Relaxed point defects in Bi2MoO6 (Pca21)

Each is one defect in a periodic cell, named by the atoms that it adds and removes. Nearby atoms may have rearranged, and its site needn't be the most stable one. Unless it was free, the lattice is the bulk crystal's, which may come from another functional.

Co in place of one Bi atom (Bi31CoMo16O96, charge +1, atomic moments summing to 4.7 μB), loosely relaxed in r2SCAN:
144
Lattice="0 0 -11.1015 11.0802 0 -5.5507 0 -16.318 0" pbc="T T T"
O 9.725 -12.551 -15.853
O 10.061 -16.208 -15.617
O 9.625 -8.142 -15.467
O 9.98 -4.464 -15.506
O 7.849 -5.774 -14.561
O 10.632 -10.548 -14.46
O 8.859 -2.335 -14.424
Mo 11.064 -12.308 -14.106
Mo 8.286 -4.051 -14.007
Bi 8.442 -9.422 -13.921
Bi 5.664 -6.907 -13.923
Bi 8.164 -14.977 -13.793
Bi 10.952 -1.283 -13.742
O 9.665 -12.75 -13.109
O 3.996 -12.731 -13.064
O 6.823 -3.646 -13.096
O 9.603 -16.289 -12.669
O 6.615 -11.856 -12.715
O 6.988 -8.181 -12.71
O 4.203 -8.138 -12.703
O 9.755 -8.143 -12.703
O 3.884 -4.481 -12.724
O 9.432 -4.473 -12.74
O 4.029 -16.312 -12.589
O 6.831 -16.286 -12.615
O 8.773 -10.554 -11.828
O 3.235 -10.543 -11.795
O 6.003 -5.803 -11.792
O 7.817 -13.959 -11.703
O 5.015 -2.359 -11.652
O 10.604 -2.344 -11.725
O 2.031 -13.962 -11.575
Mo 2.728 -12.239 -11.239
Mo 8.343 -12.238 -11.238
Bi 5.397 -9.412 -11.15
Mo 5.588 -4.103 -11.234
Bi 10.958 -9.408 -11.14
Bi 2.627 -6.909 -11.144
Bi 8.183 -6.92 -11.14
Bi 8.443 -1.241 -11.068
Bi 5.663 -15.048 -11.04
Bi 3.023 -1.34 -11.015
Co 0.521 -15.392 -10.682
O 1.52 -3.681 -10.355
O 4.144 -12.705 -10.297
O 9.788 -12.633 -10.305
O 7.041 -3.679 -10.332
O 7.177 -11.837 -9.987
O 1.579 -11.74 -10.012
O 4.445 -4.512 -9.964
O 9.986 -4.478 -9.99
O 9.779 -16.311 -9.88
O 1.302 -8.18 -9.928
O 6.843 -8.175 -9.927
O 4.071 -8.145 -9.929
O 9.625 -8.146 -9.936
O 4.269 -0.002 -9.826
O 7.012 -0.004 -9.835
O 1.607 -0.122 -9.681
O 0.49 -14.015 -9.228
O 5.024 -10.551 -9.052
O 10.628 -10.484 -9.018
O 2.318 -5.809 -8.999
O 7.859 -5.803 -9.009
O 6.008 -13.942 -8.922
O 3.329 -2.403 -8.944
O 8.858 -2.382 -8.937
Mo 5.475 -12.24 -8.466
Mo 11.02 -12.208 -8.462
Mo 2.747 -4.097 -8.461
Mo 8.294 -4.09 -8.465
Bi 2.881 -9.414 -8.375
Bi 0.119 -6.91 -8.374
Bi 5.667 -6.914 -8.357
Bi 8.178 -15.018 -8.29
Bi 8.433 -9.423 -8.344
Bi 5.449 -1.254 -8.253
Bi 10.898 -1.239 -8.232
Bi 2.687 -15.044 -8.129
O 6.842 -3.657 -7.553
O 1.271 -3.644 -7.588
O 4.039 -12.684 -7.519
O 9.565 -12.535 -7.536
O 1.213 -12.065 -7.314
O 6.627 -11.788 -7.22
O 1.447 -8.172 -7.155
O 4.227 -8.168 -7.15
O 9.764 -8.143 -7.15
O 3.87 -4.486 -7.172
O 9.44 -4.501 -7.198
O 9.493 -0.029 -7.183
O 4.101 -16.296 -7.05
O 6.983 -8.179 -7.142
O 6.843 -16.299 -7.049
O 1.307 -0.026 -6.984
O 7.784 -13.901 -6.17
O 3.186 -10.54 -6.242
O 8.698 -10.451 -6.201
O 0.481 -5.787 -6.247
O 6.01 -5.782 -6.223
O 10.568 -2.391 -6.16
O 2.357 -14.046 -6.064
O 5.035 -2.364 -6.135
Mo 2.803 -12.258 -5.691
Mo 8.288 -12.195 -5.68
Mo 0.057 -4.084 -5.704
Mo 5.6 -4.059 -5.667
Bi 5.41 -9.424 -5.575
Bi 10.929 -9.414 -5.586
Bi 2.651 -6.911 -5.588
Bi 8.168 -6.888 -5.577
Bi 5.699 -15.026 -5.479
Bi 8.506 -1.169 -5.546
Bi 0.156 -15.038 -5.433
Bi 2.917 -1.24 -5.396
O 1.513 -3.669 -4.794
O 7.062 -3.631 -4.777
O 4.238 -12.612 -4.729
O 1.579 -11.885 -4.486
O 7.092 -11.826 -4.432
O 1.309 -8.168 -4.386
O 4.083 -8.154 -4.373
O 6.846 -8.169 -4.378
O 4.455 -4.455 -4.391
O 4.28 -16.281 -4.27
O 7.085 -16.276 -4.293
O 1.453 -0.001 -4.163
O 2.337 -5.809 -3.464
O 5.035 -10.523 -3.389
O 0.431 -13.955 -3.329
O 6.042 -13.949 -3.325
O 3.265 -2.358 -3.325
Mo 5.456 -12.251 -2.872
Mo 2.743 -4.092 -2.904
Bi 2.89 -9.427 -2.803
Bi 0.124 -6.907 -2.806
Bi 5.401 -1.214 -2.733
Bi 2.487 -14.992 -2.523
O 1.268 -3.714 -2.018
O 1.156 -11.815 -1.699
O 1.431 -8.192 -1.588
O 1.117 -16.213 -1.233
O 0.442 -5.821 -0.666
Mo 0.042 -4.089 -0.137

Co in place of one Bi atom (Bi31CoMo16O96, charge +3, atomic moments summing to 1 μB), loosely relaxed in r2SCAN:
144
Lattice="0 0 -11.1015 11.0802 0 -5.5507 0 -16.318 0" pbc="T T T"
O 9.587 -12.583 -15.771
O 9.924 -4.52 -15.531
O 9.628 -8.153 -15.447
O 8.813 -2.297 -14.583
O 10.632 -10.604 -14.469
O 7.849 -5.773 -14.473
Mo 11.076 -12.376 -14.156
Mo 8.293 -4.055 -14.021
Bi 8.46 -9.442 -13.901
Bi 5.675 -6.91 -13.888
Bi 5.399 -1.281 -13.786
Bi 8.156 -15.008 -13.733
Bi 10.995 -1.385 -13.607
O 9.757 -12.857 -13.065
O 6.878 -3.612 -13.066
O 4.084 -12.743 -13.001
O 6.718 -11.853 -12.823
O 9.508 -4.363 -12.787
O 6.997 -8.186 -12.676
O 9.766 -8.162 -12.688
O 4.209 -8.136 -12.684
O 6.808 -16.304 -12.614
O 9.619 -16.315 -12.641
O 3.828 -4.446 -12.645
O 4.039 -0.009 -12.598
O 8.857 -10.603 -11.842
O 3.275 -10.531 -11.757
O 5.996 -5.753 -11.755
O 7.798 -13.984 -11.732
O 2.144 -14.048 -11.619
O 5.049 -2.343 -11.646
O 10.631 -2.286 -11.644
Mo 8.351 -12.259 -11.257
Mo 2.789 -12.207 -11.272
Mo 5.601 -4.058 -11.176
Bi 5.622 -15.06 -11.081
Bi 5.424 -9.395 -11.147
Bi 10.976 -9.418 -11.109
Bi 2.64 -6.912 -11.131
Bi 8.199 -6.929 -11.119
Co 0.781 -15.103 -10.984
Bi 2.923 -1.319 -11.045
Bi 8.465 -1.257 -10.929
O 1.445 -3.643 -10.294
O 7.067 -3.616 -10.287
O 4.127 -12.711 -10.241
O 9.723 -12.695 -10.235
O 1.53 -11.785 -10.141
O 7.129 -11.804 -10.081
O 9.929 -4.457 -10.004
O 1.303 -8.168 -9.901
O 4.089 -8.153 -9.907
O 6.858 -8.181 -9.908
O 9.633 -8.159 -9.917
O 4.468 -4.434 -9.887
O 1.433 -0.012 -9.889
O 4.188 -16.302 -9.832
O 6.951 -16.308 -9.837
O 9.764 -16.295 -9.687
O 0.464 -14.038 -9.364
O 4.993 -10.563 -9.04
O 10.632 -10.518 -8.984
O 2.329 -5.755 -8.968
O 7.83 -5.788 -9.007
O 6.117 -13.94 -8.937
O 3.226 -2.34 -8.91
O 8.877 -2.346 -8.842
Mo 5.504 -12.223 -8.475
Mo 11.058 -12.243 -8.463
Mo 8.3 -4.099 -8.45
Bi 0.114 -6.924 -8.359
Bi 5.648 -6.944 -8.37
Mo 2.72 -4.052 -8.426
Bi 8.061 -14.963 -8.276
Bi 2.87 -9.421 -8.345
Bi 8.448 -9.427 -8.323
Bi 5.396 -1.255 -8.318
Bi 2.655 -15.064 -8.178
Bi 10.977 -1.242 -8.141
O 4.156 -12.74 -7.457
O 9.66 -12.578 -7.459
O 6.886 -3.655 -7.49
O 1.235 -3.607 -7.535
O 1.312 -12.132 -7.449
O 6.716 -11.72 -7.312
O 9.473 -4.551 -7.22
O 4.123 -16.289 -7.062
O 1.453 -8.161 -7.122
O 4.212 -8.174 -7.126
O 6.981 -8.186 -7.125
O 9.752 -8.127 -7.106
O 3.845 -4.404 -7.118
O 6.884 -0.058 -7.108
O 1.364 -0.103 -7.013
O 9.605 -16.24 -6.626
O 3.197 -10.583 -6.259
O 7.696 -13.874 -6.232
O 8.735 -10.456 -6.18
O 0.469 -5.783 -6.21
O 5.939 -5.785 -6.221
O 2.312 -14.091 -6.069
O 10.449 -2.389 -6.105
O 5.117 -2.346 -6.093
Mo 2.774 -12.295 -5.715
Mo 8.245 -12.185 -5.697
Mo 0.053 -4.093 -5.677
Mo 5.534 -4.097 -5.655
O 10.145 -15.35 -5.637
Bi 5.411 -9.43 -5.551
Bi 10.942 -9.426 -5.557
Bi 2.656 -6.918 -5.574
Bi 8.176 -6.938 -5.58
Bi 8.112 -1.615 -5.56
Bi 5.713 -15.083 -5.466
Bi 0.162 -15.065 -5.378
Bi 2.954 -1.271 -5.433
O 7.048 -3.678 -4.761
O 4.15 -12.665 -4.673
O 1.481 -3.678 -4.742
O 1.492 -11.891 -4.586
O 6.969 -11.806 -4.529
O 4.081 -8.153 -4.352
O 6.846 -8.181 -4.352
O 4.432 -4.47 -4.351
O 1.332 -8.169 -4.348
O 7.121 -0.093 -4.346
O 4.264 -16.299 -4.249
O 1.469 -0.081 -4.17
O 0.483 -13.985 -3.362
O 6.06 -13.984 -3.36
O 5.007 -10.544 -3.388
O 2.308 -5.774 -3.396
O 3.266 -2.367 -3.311
Mo 5.489 -12.259 -2.907
Bi 2.881 -9.39 -2.822
Bi 0.13 -6.895 -2.767
Mo 2.708 -4.066 -2.838
Bi 2.632 -15.018 -2.675
O 1.222 -3.593 -1.978
O 1.281 -11.879 -1.774
O 1.439 -8.183 -1.563
O 1.236 -16.188 -1.361
O 0.493 -5.788 -0.67
Mo 0.009 -4.082 -0.122
